Relaxed structures from a DFT study of Al at the (10-12)[1-210] symmetric tilt grain boundary in hcp Ru

They can include metastable forms and reference structures, such as a clean host or a free molecule. Learned potentials proposed many of the starting structures, and made any amorphous part.

A slab (1 Al and 128 Ru atoms), relaxed in r2SCAN with the first 24 atoms held:
129
Lattice="5.4082 6.3328 0 -5.4082 6.3328 0 0 0 37.48" pbc="T T F"
Ru -1.355 2.979 18.369
Ru 1.349 2.979 18.369
Ru -1.355 9.312 18.369
Ru 1.349 9.312 18.369
Ru -4.059 5.704 19.002
Ru -1.355 5.704 19.002
Ru 1.349 5.704 19.002
Ru 4.053 5.704 19.002
Ru -0.003 1.263 20.306
Ru -2.707 3.853 20.322
Ru -0.003 3.853 20.322
Ru 2.701 3.853 20.322
Ru -2.707 7.596 20.306
Ru -0.003 7.596 20.306
Ru 2.701 7.596 20.306
Ru -0.003 10.186 20.322
Ru -4.059 5.711 21.623
Ru -1.355 5.711 21.623
Ru 1.349 5.712 21.623
Ru 4.053 5.711 21.623
Ru -1.355 2.977 22.276
Ru 1.349 2.977 22.276
Ru -1.355 9.31 22.276
Ru 1.349 9.31 22.276
Al 1.347 4.172 6.046
Ru -4.064 6.764 6.469
Ru -1.354 6.803 6.487
Ru 1.346 6.776 6.459
Ru 4.048 6.802 6.487
Ru -0.005 2.44 7.406
Ru -2.71 8.772 7.406
Ru 0.005 8.793 7.439
Ru 2.688 8.794 7.439
Ru -2.715 5.103 7.917
Ru -0.003 11.436 7.916
Ru -0.056 5.1 7.953
Ru 2.746 5.101 7.954
Ru -4.063 7.092 8.933
Ru 1.345 7.092 8.936
Ru -1.362 7.095 8.968
Ru 4.053 7.096 8.969
Ru -1.352 3.344 9.509
Ru 1.346 3.35 9.512
Ru -1.365 9.676 9.508
Ru 1.346 9.675 9.512
Ru -2.714 5.345 10.549
Ru -0.003 11.677 10.549
Ru -0.01 5.342 10.559
Ru 2.702 5.342 10.56
Ru -0.003 1.605 11.066
Ru -2.713 7.938 11.067
Ru 0 7.938 11.073
Ru 2.691 7.938 11.074
Ru -1.36 3.624 12.137
Ru 1.346 3.627 12.136
Ru -1.356 9.957 12.138
Ru 1.346 9.956 12.138
Ru -4.062 6.205 12.649
Ru -1.36 6.209 12.649
Ru 4.052 6.209 12.649
Ru 1.346 6.21 12.652
Ru -0.005 1.883 13.699
Ru -2.709 8.216 13.699
Ru -0.006 8.215 13.702
Ru 2.699 8.215 13.702
Ru -2.709 4.476 14.236
Ru -0.005 4.475 14.234
Ru 2.698 4.475 14.234
Ru -0.006 10.809 14.236
Ru -4.061 6.489 15.287
Ru -1.357 6.49 15.287
Ru 1.347 6.487 15.288
Ru 4.051 6.49 15.287
Ru -1.356 2.745 15.786
Ru 1.347 2.744 15.786
Ru -1.357 9.078 15.787
Ru 1.347 9.078 15.788
Ru -2.708 4.733 16.862
Ru -0.004 4.734 16.862
Ru 2.701 4.734 16.862
Ru -0.003 11.065 16.862
Ru -0.003 0.983 17.399
Ru -2.708 7.316 17.399
Ru -0.004 7.316 17.399
Ru 2.7 7.316 17.399
Ru -0.003 0.98 23.232
Ru -2.708 7.313 23.231
Ru -0.003 7.313 23.232
Ru 2.701 7.313 23.232
Ru -2.707 4.731 23.766
Ru -0.003 4.731 23.766
Ru 2.701 4.731 23.766
Ru -0.003 11.063 23.766
Ru -1.355 2.743 24.86
Ru 1.349 2.743 24.86
Ru -1.355 9.076 24.86
Ru 1.349 9.076 24.86
Ru -4.059 6.491 25.33
Ru -1.355 6.491 25.33
Ru 1.349 6.491 25.33
Ru 4.053 6.491 25.33
Ru -2.708 4.472 26.396
Ru -0.003 4.473 26.396
Ru 2.701 4.472 26.396
Ru -0.003 10.805 26.396
Ru -0.003 1.861 26.942
Ru -2.707 8.194 26.942
Ru -0.003 8.194 26.942
Ru 2.701 8.194 26.942
Ru -4.059 6.205 27.968
Ru -1.355 6.205 27.968
Ru 1.349 6.205 27.968
Ru 4.054 6.205 27.968
Ru -1.356 3.609 28.524
Ru 1.348 3.608 28.524
Ru -1.356 9.941 28.524
Ru 1.348 9.941 28.524
Ru -0.004 1.622 29.576
Ru -2.708 7.955 29.575
Ru -0.004 7.955 29.575
Ru 2.7 7.955 29.575
Ru -2.707 5.313 30.03
Ru -0.003 5.313 30.03
Ru 2.702 5.313 30.03
Ru -0.003 11.646 30.03
Ru -1.356 3.326 30.984
Ru 1.348 3.326 30.984
Ru -1.356 9.658 30.984
Ru 1.348 9.658 30.984

A slab (1 Al and 127 Ru atoms), relaxed in r2SCAN with the first 24 atoms held:
128
Lattice="5.4082 6.3328 0 -5.4082 6.3328 0 0 0 37.48" pbc="T T F"
Ru -1.355 2.979 18.369
Ru 1.349 2.979 18.369
Ru -1.355 9.312 18.369
Ru 1.349 9.312 18.369
Ru -4.059 5.704 19.002
Ru -1.355 5.704 19.002
Ru 1.349 5.704 19.002
Ru 4.053 5.704 19.002
Ru -0.003 1.263 20.306
Ru -2.707 3.853 20.322
Ru -0.003 3.853 20.322
Ru 2.701 3.853 20.322
Ru -2.707 7.596 20.306
Ru -0.003 7.596 20.306
Ru 2.701 7.596 20.306
Ru -0.003 10.186 20.322
Ru -4.059 5.711 21.623
Ru -1.355 5.711 21.623
Ru 1.349 5.712 21.623
Ru 4.053 5.711 21.623
Ru -1.355 2.977 22.276
Ru 1.349 2.977 22.276
Ru -1.355 9.31 22.276
Ru 1.349 9.31 22.276
Ru -4.068 6.768 6.488
Ru -1.331 6.767 6.488
Ru 1.337 6.79 6.481
Ru 4.081 6.789 6.48
Ru -0.027 2.449 7.442
Al -2.701 8.798 7.355
Ru 0.032 8.781 7.443
Ru 2.707 8.756 7.455
Ru -2.701 5.074 7.934
Ru -0.01 5.077 7.902
Ru 2.707 5.105 7.931
Ru 0.018 11.41 7.901
Ru 1.339 7.069 8.946
Ru 4.074 7.069 8.946
Ru -4.058 7.037 8.982
Ru -1.346 7.037 8.981
Ru -1.357 3.333 9.523
Ru 1.372 3.327 9.519
Ru -1.367 9.66 9.52
Ru 1.362 9.665 9.522
Ru -0.002 5.335 10.54
Ru 2.706 5.313 10.53
Ru 0.006 11.667 10.54
Ru -2.702 5.329 10.551
Ru 0.002 1.59 11.075
Ru -2.702 7.926 11.069
Ru 0.001 7.923 11.075
Ru 2.706 7.923 11.076
Ru -1.348 3.608 12.147
Ru 1.349 3.61 12.136
Ru -1.347 9.943 12.136
Ru 1.349 9.94 12.147
Ru 1.353 6.191 12.643
Ru 4.057 6.191 12.643
Ru -4.057 6.191 12.653
Ru -1.349 6.192 12.652
Ru -0.001 1.871 13.701
Ru -2.704 8.197 13.695
Ru 0.001 8.205 13.701
Ru 2.704 8.198 13.696
Ru -2.704 4.466 14.238
Ru 0.002 4.465 14.238
Ru 2.704 4.458 14.224
Ru -0.002 10.798 14.237
Ru -4.057 6.481 15.286
Ru -1.354 6.481 15.286
Ru 1.353 6.482 15.288
Ru 4.053 6.482 15.288
Ru -1.354 2.737 15.788
Ru 1.351 2.737 15.786
Ru -1.354 9.07 15.786
Ru 1.351 9.07 15.788
Ru -2.705 4.725 16.862
Ru -0.001 4.728 16.863
Ru 2.703 4.728 16.86
Ru -0.002 11.061 16.863
Ru -0.002 0.979 17.397
Ru -2.706 7.312 17.398
Ru -0.002 7.312 17.397
Ru 2.702 7.311 17.396
Ru -0.003 0.98 23.232
Ru -2.707 7.313 23.231
Ru -0.003 7.313 23.232
Ru 2.701 7.313 23.231
Ru -2.706 4.73 23.766
Ru -0.002 4.73 23.766
Ru 2.702 4.73 23.767
Ru -0.002 11.063 23.766
Ru -1.354 2.742 24.86
Ru 1.35 2.742 24.86
Ru -1.354 9.075 24.86
Ru 1.35 9.075 24.86
Ru -4.058 6.49 25.33
Ru -1.354 6.49 25.33
Ru 1.35 6.49 25.33
Ru 4.054 6.49 25.33
Ru -2.706 4.472 26.396
Ru -0.002 4.472 26.396
Ru 2.702 4.472 26.396
Ru -0.002 10.805 26.396
Ru -0.001 1.861 26.942
Ru -2.705 8.193 26.942
Ru -0.001 8.193 26.942
Ru 2.703 8.193 26.942
Ru -4.057 6.204 27.968
Ru -1.353 6.204 27.968
Ru 1.352 6.204 27.968
Ru 4.056 6.204 27.968
Ru -1.354 3.608 28.525
Ru 1.35 3.608 28.525
Ru -1.354 9.941 28.525
Ru 1.35 9.941 28.525
Ru -0.001 1.622 29.576
Ru -2.705 7.954 29.576
Ru -0.001 7.954 29.576
Ru 2.703 7.954 29.576
Ru -2.704 5.313 30.031
Ru 0 5.313 30.031
Ru 2.704 5.313 30.031
Ru 0 11.645 30.031
Ru -1.353 3.325 30.985
Ru 1.351 3.325 30.985
Ru -1.353 9.658 30.985
Ru 1.351 9.658 30.985
